Relaxed point defects in CaPrAlO4 (I4mm)

Each is one defect in a periodic cell, named by the atoms that it adds and removes. Nearby atoms may have rearranged, and its site needn't be the most stable one. Unless it was free, the lattice is the bulk crystal's, which may come from another functional.

O in place of one Ca atom (Al9Ca8O37Pr9, charge -2), loosely relaxed in r2SCAN:
63
Lattice="-5.5242 -5.5242 -6.1397 -5.5242 5.5242 -6.1397 5.5242 -5.5242 -6.1397" pbc="T T T"
O -3.717 -3.723 -14.559
O -3.736 -7.307 -14.539
O -7.305 -3.733 -14.539
O -5.556 -5.479 -12.534
O -1.787 -5.515 -12.517
O -2.028 -2.077 -12.537
O -5.502 -1.847 -12.496
Ca -7.356 0.001 -12.252
Ca -3.666 0.012 -12.264
Ca 0.012 -7.371 -12.249
Ca -7.334 -3.708 -12.226
Ca -3.704 -3.701 -12.241
Ca 0.005 -3.684 -12.248
Al -1.808 -9.233 -10.762
Al -9.231 -1.809 -10.769
Al -5.509 -5.53 -10.671
Al -1.817 -1.833 -10.737
Al -1.828 -5.53 -10.63
Al -5.515 -1.843 -10.604
O 0.011 -9.151 -10.526
O -3.662 -5.538 -10.54
O 0.011 -5.527 -10.484
O 0.003 -1.892 -10.529
O -7.363 -1.819 -10.47
O -9.158 0.003 -10.524
O -5.506 -0.003 -10.458
O -1.883 -0.006 -10.531
O -1.814 -7.371 -10.447
O -5.519 -3.685 -10.429
O -1.838 -3.694 -10.417
O -3.673 -1.853 -10.425
Pr 0.002 -0.005 -8.872
Pr 0.033 -7.393 -8.759
Pr -0.007 -3.653 -8.76
Pr -7.391 0.018 -8.766
Pr -3.634 -0.016 -8.756
Pr -3.584 -7.461 -8.745
Pr -3.659 -3.691 -8.724
Pr -7.441 -3.592 -8.714
O -5.219 -5.692 -8.646
O -1.834 -5.543 -8.431
O 1.789 -5.517 -8.442
O -5.522 -1.826 -8.425
O -1.796 -1.8 -8.406
O -5.513 1.86 -8.427
O 0.006 -3.753 -6.38
O -3.5 -3.507 -6.412
O 3.443 -3.461 -6.399
O -3.511 3.51 -6.431
O -3.652 -0.009 -6.349
Ca -1.827 -1.822 -6.091
Ca 1.816 -1.816 -6.096
Al -3.684 -3.699 -4.589
Al 0.008 -3.688 -4.493
O 0.01 -1.859 -4.426
Al -3.667 0.001 -4.45
O -1.826 -3.691 -4.304
O 1.853 -3.703 -4.297
O -3.647 -1.841 -4.289
O -1.817 0.015 -4.265
O -3.684 1.851 -4.318
Pr -1.797 -1.805 -2.546
O -0.668 0.236 -1.471

O in place of one Ca atom (Al9Ca8O37Pr9, charge -4), loosely relaxed in r2SCAN:
63
Lattice="-5.5242 -5.5242 -6.1397 -5.5242 5.5242 -6.1397 5.5242 -5.5242 -6.1397" pbc="T T T"
O -5.561 -3.777 -16.232
O -3.725 -7.217 -14.577
O -3.632 -3.704 -14.34
O -1.793 -5.41 -12.508
O -1.925 -2.079 -12.508
O -5.522 -1.824 -12.471
Ca -3.742 -0.094 -12.255
Ca 0.019 -3.61 -12.243
Ca -7.307 -0.05 -12.23
Ca -3.666 -3.717 -12.144
Al -1.502 -9.311 -11.231
O -1.734 -7.455 -10.726
Al -9.226 -1.819 -10.664
Al -1.812 -1.829 -10.689
Al -1.825 -5.571 -10.597
Al -5.521 -1.84 -10.551
O -9.218 0.031 -10.64
O -1.855 0.005 -10.641
O -3.643 -5.583 -10.488
O -5.529 -3.701 -10.499
O -5.493 -0.006 -10.479
O 0.004 -5.48 -10.449
O 0.003 -1.951 -10.447
O -3.661 -1.865 -10.431
O -7.377 -1.832 -10.423
O -1.871 -3.708 -10.315
Pr 0.004 -7.492 -8.75
Pr -7.471 0.097 -8.812
Pr -3.567 0.086 -8.797
Pr -7.263 -3.752 -8.65
Pr -3.744 -3.745 -8.692
Pr 0.015 -3.688 -8.74
Pr -0.01 -0.036 -8.73
O 1.822 -5.757 -8.513
O -1.813 -5.727 -8.498
O -5.513 -1.801 -8.532
O -1.803 -1.724 -8.413
O -5.494 1.85 -8.364
O -1.897 1.821 -8.183
O -3.034 -3.757 -6.57
O 2.952 -3.746 -6.58
O -0.004 -3.738 -6.381
O -3.731 0.113 -6.358
O -3.593 3.456 -6.352
O -5.584 -3.659 -6.325
Ca -5.528 -1.427 -6.261
O 0.008 -0.044 -6.329
Ca -1.79 -1.925 -6.052
Ca 1.78 -1.867 -6.078
Ca -1.865 1.81 -5.989
Al -4.157 -3.81 -5.137
O -3.815 -1.965 -4.596
Al 0.032 -3.708 -4.485
Al -3.692 -0.061 -4.451
O 0.029 -1.886 -4.377
O -1.873 -0.097 -4.353
Al 0.003 -0.056 -4.434
O -1.759 -3.68 -4.236
O 1.838 -3.677 -4.245
O -3.623 1.812 -4.158
Pr -1.877 -1.957 -2.606
Pr 1.892 -1.945 -2.595
O 0.003 -0.051 -2.502

O in place of one Ca atom (Al9Ca8O37Pr9, charge -1, atomic moments summing to 0.9 μB), loosely relaxed in r2SCAN:
63
Lattice="-5.5242 -5.5242 -6.1397 -5.5242 5.5242 -6.1397 5.5242 -5.5242 -6.1397" pbc="T T T"
Pr -5.512 -5.52 -15.011
O -3.695 -7.349 -14.552
O -7.333 -3.709 -14.57
O -3.687 -3.702 -14.553
O -1.996 -9.002 -12.553
O -9.034 -2.011 -12.573
O -2.002 -2.046 -12.553
O -1.868 -5.522 -12.511
O -5.516 -1.859 -12.51
Ca 0.006 -7.371 -12.253
Ca -7.349 -3.69 -12.256
Ca -3.685 -3.694 -12.251
Ca 0.005 -3.677 -12.254
Ca -7.359 0 -12.262
Ca -3.675 0.001 -12.254
Ca -3.684 -7.356 -12.249
Al -9.222 -1.815 -10.766
Al -1.805 -9.229 -10.741
Al -5.519 -5.523 -10.722
Al -1.805 -1.819 -10.742
Al -1.833 -5.524 -10.626
Al -5.516 -1.844 -10.623
O 0.012 -9.155 -10.513
O -1.832 -7.364 -10.456
O 0.012 -5.523 -10.519
O -1.832 -3.683 -10.456
O 0.012 -1.891 -10.513
O -7.359 -1.835 -10.471
O -3.671 -1.839 -10.463
O -9.153 0 -10.516
O -5.515 0.001 -10.489
O -1.88 0 -10.526
O -3.695 -5.524 -10.434
O -5.515 -3.699 -10.438
Pr 0.022 -7.388 -8.767
Pr 0.014 -3.662 -8.767
Pr -7.391 -0.005 -8.769
Pr -3.644 0.002 -8.768
Pr -3.601 -7.435 -8.748
Pr -7.425 -3.616 -8.747
Pr -3.596 -3.615 -8.748
O -5.271 -5.527 -8.4
O -1.806 -5.528 -8.445
O 1.795 -5.521 -8.44
O -5.515 -1.832 -8.437
O -1.807 -1.811 -8.429
O -5.52 1.833 -8.439
O 0.006 -3.664 -6.371
O -3.513 -3.511 -6.43
O -3.624 0.002 -6.364
O -0.002 0.001 -6.409
Ca -1.828 -1.834 -6.117
Al -3.698 -3.708 -4.623
Al 0.008 -3.679 -4.485
Al -3.667 0 -4.477
O -1.835 -3.688 -4.33
O 1.853 -3.684 -4.324
O -3.664 -1.843 -4.324
O 0.007 -1.824 -4.301
O -3.666 1.844 -4.325
O -1.806 0.001 -4.243
Pr -1.904 -1.902 -2.605
O -0.687 0.001 -1.243

O in place of one Ca atom (Al9Ca8O37Pr9, charge -3, atomic moments summing to 0.9 μB), loosely relaxed in r2SCAN:
63
Lattice="-5.5242 -5.5242 -6.1397 -5.5242 5.5242 -6.1397 5.5242 -5.5242 -6.1397" pbc="T T T"
O -5.538 -3.742 -16.246
O -3.742 -7.27 -14.578
O -3.651 -3.716 -14.38
O -1.788 -5.447 -12.517
O -1.95 -2.055 -12.528
O -5.521 -1.777 -12.481
Ca 0.002 -3.616 -12.269
Ca -3.731 -0.052 -12.269
Ca -7.313 -0.048 -12.265
Ca -3.667 -3.715 -12.175
O 0.003 -9.269 -12.114
Al -1.663 -9.296 -11.086
O -1.748 -7.448 -10.665
Al -1.816 -1.83 -10.709
Al -1.831 -5.567 -10.612
O -5.527 -3.699 -10.551
Al -5.524 -1.849 -10.574
O -9.197 0.005 -10.585
O -1.859 -0.002 -10.588
O -3.652 -5.591 -10.508
O 0.001 -5.489 -10.46
O 0 -1.95 -10.483
O -1.875 -3.708 -10.362
O -3.671 -1.855 -10.432
O -7.377 -1.846 -10.434
O -5.517 -0.013 -10.427
Pr -0.004 -3.675 -8.757
Pr -0.007 -0.061 -8.752
Pr -7.464 0.055 -8.792
Pr -3.578 0.054 -8.788
Pr 0.004 -7.436 -8.73
Pr -3.716 -3.748 -8.738
O -1.817 -5.694 -8.505
O 1.823 -5.69 -8.51
O -5.519 -1.907 -8.473
O -1.787 -1.748 -8.43
O -5.517 1.854 -8.423
O -1.875 1.814 -8.237
O -3.064 -3.714 -6.586
O 3.065 -3.71 -6.587
O 0.004 -3.757 -6.368
O -3.742 0.078 -6.376
O -3.578 3.471 -6.387
O 0.003 -0.08 -6.348
Ca -5.528 -1.487 -6.219
Ca -1.772 -1.886 -6.092
Ca 1.774 -1.878 -6.096
Ca -1.86 1.811 -6.032
Al -3.887 -3.774 -4.961
Al -3.708 3.698 -4.565
Al 0.007 -3.714 -4.463
O -3.781 -1.932 -4.525
Al -3.693 -0.047 -4.473
O 0.006 -1.893 -4.359
O -1.872 -0.075 -4.371
Al 0.001 -0.048 -4.443
O -1.844 -3.693 -4.278
O 1.862 -3.691 -4.276
O -3.646 1.815 -4.221
Pr -1.888 -1.933 -2.609
Pr 1.887 -1.924 -2.606
Pr -1.802 1.785 -2.597
O -0.003 -0.002 -2.494

O in place of one Pr atom (Al9Ca9O37Pr8, charge -1, atomic moments summing to 1.8 μB), loosely relaxed in r2SCAN:
63
Lattice="-5.5242 -5.5242 -6.1397 -5.5242 5.5242 -6.1397 5.5242 -5.5242 -6.1397" pbc="T T T"
Ca -5.516 -5.524 -18.324
O -3.524 -7.521 -14.654
O -3.523 -3.528 -14.653
O -7.52 -3.513 -14.65
O -1.821 -9.225 -12.566
O -1.811 -5.524 -12.578
O -9.223 -1.823 -12.561
O -5.509 -1.838 -12.582
O -1.82 -1.822 -12.566
O -5.185 -5.521 -12.519
Ca -3.586 -7.441 -12.326
Ca -3.584 -3.606 -12.326
Al -1.822 -5.524 -10.673
Al -5.516 -1.835 -10.684
Al -1.815 -9.226 -10.608
O -1.823 -7.362 -10.574
O -5.517 -3.691 -10.576
O -1.824 -3.685 -10.574
Al -9.223 -1.82 -10.593
O -7.359 -1.835 -10.572
O -3.673 -1.836 -10.565
Al -1.814 -1.821 -10.608
O 0.004 -9.169 -10.545
Al -5.51 -5.524 -10.519
O -3.667 -5.524 -10.541
O 0.005 -5.524 -10.479
O 0.004 -1.881 -10.548
O -9.17 0 -10.55
O -5.515 0.001 -10.512
O -1.868 0 -10.547
Pr -3.674 -7.369 -8.796
Pr 0.005 -7.432 -8.796
Pr -7.36 -3.676 -8.806
Pr -3.675 -3.682 -8.796
Pr 0.002 -3.616 -8.797
Pr -7.422 -0.001 -8.803
Pr -3.621 0.002 -8.803
O -1.863 -5.526 -8.492
O 1.911 -5.524 -8.515
O -1.997 -2.011 -8.511
O -5.518 -1.875 -8.511
O -5.521 1.875 -8.512
O -0.673 -0.001 -7.309
O -3.7 -3.7 -6.422
O 0.016 -3.683 -6.442
O -3.761 0.001 -6.444
Ca -1.857 -5.525 -6.161
Ca 1.868 -5.525 -6.167
Ca -5.519 -1.852 -6.173
Ca -1.926 -1.911 -6.181
Ca -5.517 1.852 -6.173
Ca -1.927 1.911 -6.18
Al -3.699 -3.704 -4.455
Al 0.008 -3.688 -4.543
Al -3.69 0 -4.546
O -1.823 0 -4.507
O -1.835 -3.688 -4.432
O 1.851 -3.687 -4.426
O -3.685 -1.836 -4.435
O 0.007 -1.832 -4.437
O -3.684 1.837 -4.433
Pr -1.839 -1.847 -2.666
O -0.015 -0.002 -2.385

O in place of one Pr atom (Al9Ca9O37Pr8, charge -3), loosely relaxed in r2SCAN:
63
Lattice="-5.5242 -5.5242 -6.1397 -5.5242 5.5242 -6.1397 5.5242 -5.5242 -6.1397" pbc="T T T"
O -3.52 -3.536 -14.658
O -1.827 -9.216 -12.577
O -1.864 -5.537 -12.58
O -5.522 -1.877 -12.597
O -9.219 -1.823 -12.566
O -1.83 -1.835 -12.573
O -5.117 -5.64 -12.39
Ca -7.423 -3.617 -12.352
Ca -3.597 -7.437 -12.348
Ca -3.677 -3.695 -12.339
Ca -0.008 -3.658 -12.284
Ca -3.616 -0.016 -12.286
Ca -0.001 -0.001 -12.135
Al -1.83 -5.533 -10.684
Al -5.52 -1.845 -10.71
Al -1.817 -9.23 -10.594
O 0.006 -9.141 -10.572
O -1.841 -7.354 -10.578
O -1.85 -3.709 -10.587
O -3.696 -1.851 -10.579
O 0.003 -1.919 -10.572
Al -9.229 -1.817 -10.597
O -7.347 -1.85 -10.57
Al -1.818 -1.83 -10.604
O -9.136 0.001 -10.57
O -5.52 0.001 -10.566
O -1.904 -0.004 -10.577
Al -5.492 -5.532 -10.543
O 0.009 -5.53 -10.51
O -5.514 -3.691 -10.545
O -3.654 -5.534 -10.432
Pr -0.001 -7.455 -8.818
Pr -3.678 -3.674 -8.798
Pr 0.004 -3.624 -8.823
Pr -7.429 0.001 -8.818
Pr -3.606 0.004 -8.817
O -1.996 -2.032 -8.566
O -2.046 2.026 -8.571
O -1.807 -5.525 -8.462
O 1.881 -5.53 -8.491
O 1.997 -1.996 -8.537
O -5.521 -1.845 -8.495
O -5.517 1.801 -8.47
O -0.718 0.21 -7.168
O 0.003 -3.598 -6.458
O -3.74 -0.011 -6.454
O -3.7 -3.703 -6.435
Ca -1.759 -1.73 -6.271
Ca -5.506 -1.879 -6.152
Ca -1.889 -5.51 -6.141
Al 0 -3.676 -4.574
Al -3.673 -0.007 -4.573
Al -3.692 -3.7 -4.492
O 1.824 -3.681 -4.455
O -1.813 -0.002 -4.461
O -1.822 -3.677 -4.43
O -3.662 -1.829 -4.426
O -3.665 1.821 -4.432
O 0.003 -1.852 -4.318
Pr -1.836 -1.84 -2.672
Pr 1.836 -1.85 -2.658
Pr -1.834 1.833 -2.681
O -0.03 0.023 -2.36

O in place of one Pr atom (Al9Ca9O37Pr8, charge -2, atomic moments summing to 0.9 μB), loosely relaxed in r2SCAN:
63
Lattice="-5.5242 -5.5242 -6.1397 -5.5242 5.5242 -6.1397 5.5242 -5.5242 -6.1397" pbc="T T T"
Ca -5.518 -5.525 -18.255
O -3.523 -7.517 -14.654
O -7.524 -3.504 -14.658
O -3.523 -3.535 -14.647
O -1.838 -9.209 -12.569
O -1.827 -5.523 -12.576
O -5.511 -1.857 -12.589
O -1.838 -1.839 -12.568
O -5.184 -5.551 -12.531
Ca -3.578 -7.442 -12.322
Ca -3.583 -3.615 -12.32
Al -1.832 -5.524 -10.674
Al -5.516 -1.843 -10.697
Al -1.806 -9.234 -10.591
O 0.007 -9.133 -10.571
O -1.847 -7.354 -10.561
O -5.517 -3.698 -10.581
O -1.848 -3.694 -10.557
O -7.346 -1.857 -10.569
O -3.687 -1.856 -10.557
O 0.006 -1.916 -10.569
Al -9.23 -1.811 -10.585
Al -1.806 -1.813 -10.592
O -9.127 0 -10.573
O -1.908 0 -10.566
Al -5.511 -5.525 -10.526
O -3.681 -5.524 -10.531
O 0.005 -5.524 -10.494
O -5.517 0 -10.537
Pr -3.682 -7.361 -8.803
Pr 0.011 -7.435 -8.818
Pr -7.362 -3.677 -8.816
Pr -3.681 -3.687 -8.803
Pr 0.01 -3.617 -8.819
Pr -7.425 0 -8.816
Pr -3.622 0.003 -8.814
O -1.866 -5.526 -8.486
O 1.919 -5.524 -8.506
O -1.996 -2.013 -8.515
O -5.52 -1.88 -8.5
O -5.521 1.874 -8.497
O -0.65 0.041 -7.324
O -3.68 -3.677 -6.425
O 0.013 -3.659 -6.449
O -3.75 0 -6.446
O -3.68 3.678 -6.424
Ca 1.89 -5.526 -6.15
Ca -5.522 -1.866 -6.153
Ca -1.922 -1.899 -6.179
Ca -5.523 1.866 -6.152
Ca -1.932 1.906 -6.18
Ca -1.872 -5.525 -6.147
Al 0.007 -3.681 -4.556
Al -3.681 -0.001 -4.554
Al -3.705 -3.712 -4.452
O -1.811 -0.001 -4.506
O -1.822 -3.668 -4.427
O 1.837 -3.667 -4.42
O -3.663 -1.829 -4.423
O 0.006 -1.83 -4.426
O -3.662 1.828 -4.423
Pr -1.843 -1.85 -2.674
O -0.025 0.003 -2.385

O in place of one Al atom (Al8Ca9O37Pr9, charge +1), loosely relaxed in r2SCAN:
63
Lattice="-5.5242 -5.5242 -6.1397 -5.5242 5.5242 -6.1397 5.5242 -5.5242 -6.1397" pbc="T T T"
Pr -5.519 -5.521 -15.001
O -3.722 -7.321 -14.585
O -7.315 -3.728 -14.569
O -3.728 -3.725 -14.567
O -5.521 -1.764 -12.553
O -1.791 -5.528 -12.541
O -9.169 -1.872 -12.538
O -1.875 -1.872 -12.537
Ca -3.6 -7.44 -12.253
Ca -7.422 -3.618 -12.233
Ca -3.621 -3.621 -12.231
Ca 0.002 -0.004 -12.224
Al -1.84 -9.205 -10.663
Al -1.781 -5.528 -10.667
Al -9.197 -1.845 -10.652
Al -5.521 -1.783 -10.679
O -5.522 -3.624 -10.561
Al -1.844 -1.846 -10.649
O 0.005 -9.216 -10.525
O -1.828 -7.371 -10.491
O -3.642 -5.537 -10.528
O 0.004 -5.523 -10.469
O -1.839 -3.685 -10.491
O -7.362 -1.827 -10.49
O -3.68 -1.827 -10.491
O 0.004 -1.838 -10.521
O -9.207 0.002 -10.521
O -5.521 0.001 -10.465
O -1.836 0.002 -10.521
Pr 0 -7.39 -8.767
Pr -3.733 -7.307 -8.786
Pr -7.286 -3.742 -8.805
Pr -3.758 -3.742 -8.807
Pr 0.005 -3.66 -8.768
Pr -7.383 -0.002 -8.763
Pr -3.661 -0.003 -8.762
O -1.877 -5.525 -8.492
O 1.885 -5.528 -8.492
O -5.522 -1.87 -8.47
O -5.522 1.889 -8.483
O -1.796 -1.797 -8.448
O -5.518 -5.519 -8.271
O -3.644 -3.651 -6.406
O 0.002 -3.716 -6.402
O 3.65 -3.653 -6.406
O -3.72 -0.005 -6.4
O -0.005 -0.073 -6.318
Ca -1.863 -5.528 -6.152
Ca 1.869 -5.527 -6.152
Ca -5.522 -1.864 -6.148
Ca -1.918 -1.918 -6.116
Ca -5.522 1.865 -6.143
O -0.003 -0.058 -4.96
Al -3.675 -3.681 -4.523
Al 0.004 -3.748 -4.536
Al -3.736 -0.004 -4.527
O 0.003 -1.878 -4.368
O -1.874 -0.011 -4.38
O -3.679 1.839 -4.351
O -1.835 -3.685 -4.347
O 1.844 -3.685 -4.348
O -3.688 -1.847 -4.35
Pr -1.782 -1.782 -2.643

O in place of one Al atom (Al8Ca9O37Pr9, charge -1), loosely relaxed in r2SCAN:
63
Lattice="-5.5242 -5.5242 -6.1397 -5.5242 5.5242 -6.1397 5.5242 -5.5242 -6.1397" pbc="T T T"
O -3.639 -3.647 -14.62
O -5.377 -5.389 -12.861
O -1.825 -5.537 -12.568
O -5.542 -1.823 -12.567
O -1.87 -9.176 -12.519
O -9.173 -1.869 -12.52
O -1.835 -1.828 -12.488
Ca -0.047 -7.412 -12.262
Ca -3.764 -7.199 -12.261
Ca -7.204 -3.763 -12.261
Ca -0.002 -3.631 -12.254
Ca -7.412 -0.047 -12.265
Ca -3.637 -0.003 -12.257
Ca -3.839 -3.837 -12.182
Ca -0.004 -0.001 -12.181
Al -1.815 -5.523 -10.693
Al -5.527 -1.813 -10.693
Al -1.875 -9.165 -10.635
O 0.018 -5.501 -10.56
Al -9.168 -1.871 -10.639
Al -1.869 -1.866 -10.601
O -5.502 0.02 -10.557
O 0 -9.2 -10.524
O -1.773 -7.354 -10.491
O -3.58 -5.563 -10.472
O -1.822 -3.694 -10.505
O -5.569 -3.578 -10.472
O 0.022 -1.891 -10.527
O -7.357 -1.771 -10.49
O -3.698 -1.822 -10.503
O -9.201 0.004 -10.525
O -1.899 0.025 -10.528
Pr -3.795 -3.799 -8.88
Pr -0.004 0.003 -8.896
Pr 0.003 -7.371 -8.77
Pr -3.684 -7.252 -8.764
Pr -7.263 -3.673 -8.763
Pr 0.022 -3.691 -8.785
Pr -7.367 -0.006 -8.772
Pr -3.691 0.024 -8.784
O -1.847 -1.844 -8.559
O 1.86 -1.86 -8.502
O -1.864 1.864 -8.501
O 1.834 -5.55 -8.439
O -1.747 -5.535 -8.402
O -5.53 -1.75 -8.398
O -5.557 1.841 -8.437
O -5.489 -5.493 -8.2
O -3.67 -3.667 -6.42
O -0.038 -3.531 -6.403
O -3.525 -0.031 -6.399
Ca -2 -1.995 -6.309
O -0.681 -0.674 -4.868
Al -0.039 -3.711 -4.564
Al -3.711 -0.036 -4.557
Al -3.681 -3.678 -4.524
O -1.846 -3.687 -4.388
O 1.78 -3.575 -4.362
O -3.691 -1.844 -4.39
O -3.581 1.786 -4.364
O -0.065 -1.836 -4.15
O -1.848 -0.066 -4.122
Pr -1.894 -1.894 -2.51

O in place of one Al atom (Al8Ca9O37Pr9, charge -3), loosely relaxed in r2SCAN:
63
Lattice="-5.5242 -5.5242 -6.1397 -5.5242 5.5242 -6.1397 5.5242 -5.5242 -6.1397" pbc="T T T"
Ca -5.523 -5.51 -18.314
Pr -5.518 -5.494 -14.979
O -3.71 -7.314 -14.6
O -3.59 -3.609 -14.641
O -5.545 -5.102 -12.869
O -1.804 -9.144 -12.55
O -1.77 -5.504 -12.529
O -9.184 -1.789 -12.509
O -5.528 -1.781 -12.515
O -1.845 -1.771 -12.512
Ca 0.006 -7.361 -12.269
Ca -3.427 -7.219 -12.299
Ca -7.378 -0.043 -12.289
Ca -3.661 -0.042 -12.29
Ca -7.205 -3.797 -12.164
Ca -3.866 -3.818 -12.157
Ca 0.009 -3.631 -12.204
Al -1.851 -9.176 -10.659
Al -1.805 -5.492 -10.614
Al -9.18 -1.813 -10.627
Al -5.521 -1.769 -10.613
Al -1.862 -1.814 -10.633
O 0.005 -9.211 -10.481
O -1.745 -7.351 -10.516
O -3.571 -5.559 -10.489
O -1.838 -3.645 -10.475
O -7.362 -1.77 -10.454
O -3.68 -1.766 -10.465
O 0.004 -1.823 -10.526
O -9.17 0.043 -10.51
O -1.869 0.041 -10.502
O 0.004 -5.459 -10.442
O -5.522 -3.534 -10.434
O -5.523 0.059 -10.445
Pr -3.652 -7.293 -8.765
Pr -7.247 -3.773 -8.839
Pr -3.788 -3.754 -8.839
Pr 0.002 -3.649 -8.761
Pr -7.321 0.101 -8.769
Pr -3.729 0.099 -8.769
Pr -0.008 -7.373 -8.742
O 1.833 -5.558 -8.455
O -1.838 -5.545 -8.454
O -1.811 -1.797 -8.462
O -1.934 1.91 -8.515
O -5.52 -1.739 -8.414
O -5.525 1.805 -8.272
O -5.507 -5.446 -8.194
O 0.004 -4.145 -6.552
O -3.712 -3.611 -6.413
O -3.742 0.031 -6.384
Ca -2.073 -1.668 -6.159
O 0.009 -1.894 -5.439
Al 0.003 -3.68 -4.795
Al -3.666 -3.651 -4.531
O -1.819 -3.622 -4.468
O 1.825 -3.626 -4.47
Al -3.711 0.033 -4.463
O -3.772 -1.827 -4.373
O -1.945 -0.035 -4.343
O -3.677 1.88 -4.323
O 0.004 -1.956 -3.984
Pr -1.859 -1.764 -2.623

O in place of one Al atom (Al8Ca9O37Pr9, charge -5), loosely relaxed in r2SCAN:
63
Lattice="-5.5242 -5.5242 -6.1397 -5.5242 5.5242 -6.1397 5.5242 -5.5242 -6.1397" pbc="T T T"
Ca -5.5 -5.499 -18.326
Pr -5.474 -5.529 -15.013
O -3.625 -3.649 -14.696
O -3.694 -7.343 -14.605
O -7.336 -3.699 -14.637
O -5.301 -5.355 -12.842
O -1.863 -5.524 -12.568
O -5.528 -1.875 -12.565
O -1.795 -9.248 -12.468
O -9.219 -1.798 -12.547
O -1.811 -1.827 -12.542
Ca -0.016 -7.442 -12.272
Ca -7.04 -3.83 -12.254
Ca -0.064 -3.602 -12.305
Ca -7.414 -0.023 -12.264
Ca -3.572 -0.01 -12.278
Ca -3.91 -7.112 -12.163
Ca -3.757 -3.787 -12.185
Al -1.834 -5.526 -10.703
Al -5.516 -1.837 -10.692
O -0.057 -5.625 -10.576
O -1.758 -3.673 -10.573
Al -1.826 -1.85 -10.646
O -3.653 -1.778 -10.571
O -5.578 -0.048 -10.556
O 0.036 -9.155 -10.504
O -1.868 -7.392 -10.528
O -3.566 -5.487 -10.466
O -5.472 -3.568 -10.467
O -7.394 -1.874 -10.548
O 0.003 -1.779 -10.541
O -9.166 0.009 -10.533
O -1.784 -0.009 -10.508
Pr 0.035 -7.32 -8.754
Pr -3.702 -7.235 -8.779
Pr -3.818 -3.807 -8.761
Pr -7.359 -0.057 -8.765
Pr -3.669 -0.062 -8.77
Pr 0.013 -3.692 -8.732
Pr -7.211 -3.662 -8.643
O -1.827 -1.831 -8.492
O -1.739 -5.558 -8.392
O 1.729 -5.551 -8.383
O -5.508 -1.727 -8.412
O -5.54 1.691 -8.413
O -3.702 -0.086 -6.451
O -3.641 -3.651 -6.358
O -0.016 -3.691 -6.401
Ca -1.872 -1.989 -6.183
O -1.193 -0.533 -4.614
Al -3.833 0.035 -4.637
Al -3.686 3.638 -4.551
Al 0.045 -3.774 -4.516
Al 3.672 -3.686 -4.452
O -3.975 1.855 -4.472
O 1.873 -3.889 -4.369
O -1.806 -3.692 -4.386
Al -3.632 -3.639 -4.424
O -3.63 -1.78 -4.385
O 0.225 -2.073 -4.262
O -2.177 0.512 -4.346
Pr -1.658 -1.732 -2.692
O 0.032 -0.049 -2.07

O in place of one Al atom (Al8Ca9O37Pr9, charge -2, atomic moments summing to 0.9 μB), loosely relaxed in r2SCAN:
63
Lattice="-5.5242 -5.5242 -6.1397 -5.5242 5.5242 -6.1397 5.5242 -5.5242 -6.1397" pbc="T T T"
Ca -5.52 -5.518 -18.338
Pr -5.518 -5.525 -14.985
O -3.683 -7.317 -14.576
O -3.635 -3.644 -14.622
O -5.519 -5.075 -12.818
O -1.802 -9.178 -12.53
O -1.747 -5.51 -12.539
O -9.218 -1.821 -12.529
O -5.523 -1.761 -12.503
O -1.825 -1.821 -12.529
Ca 0.003 -7.385 -12.261
Ca -3.393 -7.329 -12.28
Ca -7.366 -0.011 -12.262
Ca -3.677 -0.012 -12.262
Ca -7.252 -3.769 -12.152
Ca -3.79 -3.768 -12.151
Al -9.191 -1.834 -10.654
Al -1.852 -1.834 -10.654
Al -1.833 -9.197 -10.622
Al -1.783 -5.496 -10.63
Al -5.521 -1.796 -10.611
O 0.004 -9.239 -10.467
O -1.745 -7.364 -10.5
O -3.542 -5.546 -10.481
O -1.817 -3.651 -10.468
O -7.373 -1.795 -10.474
O -3.67 -1.795 -10.475
O 0.003 -1.828 -10.499
O -9.185 0.014 -10.505
O -1.857 0.015 -10.505
O 0.004 -5.473 -10.435
O -5.522 -3.556 -10.437
O -5.521 0.014 -10.408
Pr -3.689 -7.263 -8.804
Pr -7.263 -3.777 -8.846
Pr -3.783 -3.769 -8.845
Pr -7.381 0.039 -8.763
Pr -3.665 0.029 -8.763
Pr -0.003 -7.369 -8.721
Pr 0.006 -3.66 -8.718
O -5.519 1.944 -8.502
O -1.888 1.872 -8.482
O -1.803 -5.532 -8.406
O 1.809 -5.537 -8.406
O -5.526 -1.773 -8.408
O -1.831 -1.793 -8.436
O 0.003 -3.907 -6.395
O -3.717 -3.653 -6.39
O -3.77 0.014 -6.4
Ca -2.125 -1.806 -6.142
Ca -5.522 1.914 -6.137
O 0.004 -1.352 -5.689
Al 0.003 -3.733 -4.557
Al -3.684 -3.673 -4.481
Al -3.734 0.029 -4.491
O -1.838 -3.646 -4.395
O 1.845 -3.647 -4.395
O -3.773 -1.839 -4.359
O 0.004 -1.875 -4.344
O -1.975 -0.024 -4.341
O -3.701 1.873 -4.329
Pr -1.823 -1.74 -2.664
O 0.005 -0.004 -2.095
